Relaxed surfaces of Hf6C5O (C2/m)

Miller indices refer to the conventional cell with roughly a = 5.7 Å, b = 9.8 Å, c = 5.7 Å, beta = 109.5°. A slab's termination, or an adsorbate's site, needn't be the most stable one. Unless it was free, the lattice is the bulk crystal's, which may come from another functional.

A (111) slab (15 C, 18 Hf and 3 O atoms), relaxed in r2SCAN:
36
Lattice="5.6681 0 0 -1.8838 8.453 0 0 0 23.2982" pbc="T T F"
C 0.142 2.43 7.567
Hf 1.083 4.599 7.639
C 2.024 6.737 7.57
Hf 4.883 0.349 7.689
C 2.794 3.826 8.59
O -1.002 8.054 8.623
Hf 1.875 1.767 8.672
Hf 3.705 5.892 8.669
Hf 4.733 2.961 9.414
C 3.805 0.837 9.497
C 0.01 5.072 9.499
Hf 0.962 7.179 9.522
C 0.969 2.118 10.615
C 2.849 6.327 10.603
Hf 5.651 0.019 10.709
Hf 1.852 4.24 10.665
O 3.78 3.384 11.649
Hf -0.925 5.56 11.643
C 0.004 7.611 11.649
Hf 2.816 1.209 11.655
Hf 0.04 2.529 12.633
Hf 1.908 6.75 12.59
C 4.71 0.442 12.695
C 0.922 4.651 12.684
C 1.881 1.697 13.799
C 3.754 5.932 13.801
Hf -0.955 8.043 13.777
Hf 2.827 3.808 13.884
Hf 3.855 0.877 14.629
Hf 0.017 5.002 14.626
C 4.765 2.943 14.708
O 1.009 7.168 14.676
Hf 2.676 6.42 15.61
C 5.536 0.032 15.728
Hf 0.808 2.17 15.659
C 1.749 4.339 15.731

A (111) slab with F added as an adsorbate (15 C, 1 F, 18 Hf and 3 O atoms), relaxed in r2SCAN with the first 20 atoms held:
37
Lattice="5.6681 0 0 -1.8838 8.453 0 0 0 23.2982" pbc="T T F"
C 0.142 2.43 6.317
C 2.024 6.737 6.32
Hf 4.883 0.349 6.439
Hf 1.083 4.599 6.389
C 2.794 3.826 7.34
Hf 1.875 1.767 7.422
Hf 3.705 5.892 7.419
O -1.002 8.054 7.373
C 3.805 0.837 8.247
Hf 4.733 2.961 8.164
C 0.01 5.072 8.249
Hf 0.962 7.179 8.272
C 0.969 2.118 9.365
Hf 1.852 4.24 9.415
C 2.849 6.327 9.353
Hf 5.651 0.019 9.459
Hf 2.816 1.209 10.405
O 3.78 3.384 10.399
Hf -0.925 5.56 10.393
C 0.004 7.611 10.399
C 4.704 0.439 11.44
Hf 0.023 2.554 11.378
C 0.915 4.665 11.43
Hf 1.895 6.743 11.354
C 1.876 1.698 12.531
C 3.755 5.931 12.525
Hf -0.951 8.055 12.51
Hf 2.805 3.799 12.61
Hf 3.85 0.84 13.375
O 1.023 7.166 13.441
C 4.755 2.94 13.452
Hf -0.005 5.033 13.518
C 5.56 0.072 14.42
Hf 0.801 2.163 14.399
C 1.775 4.287 14.434
Hf 2.841 6.354 14.424
F -1.109 5.664 15.325
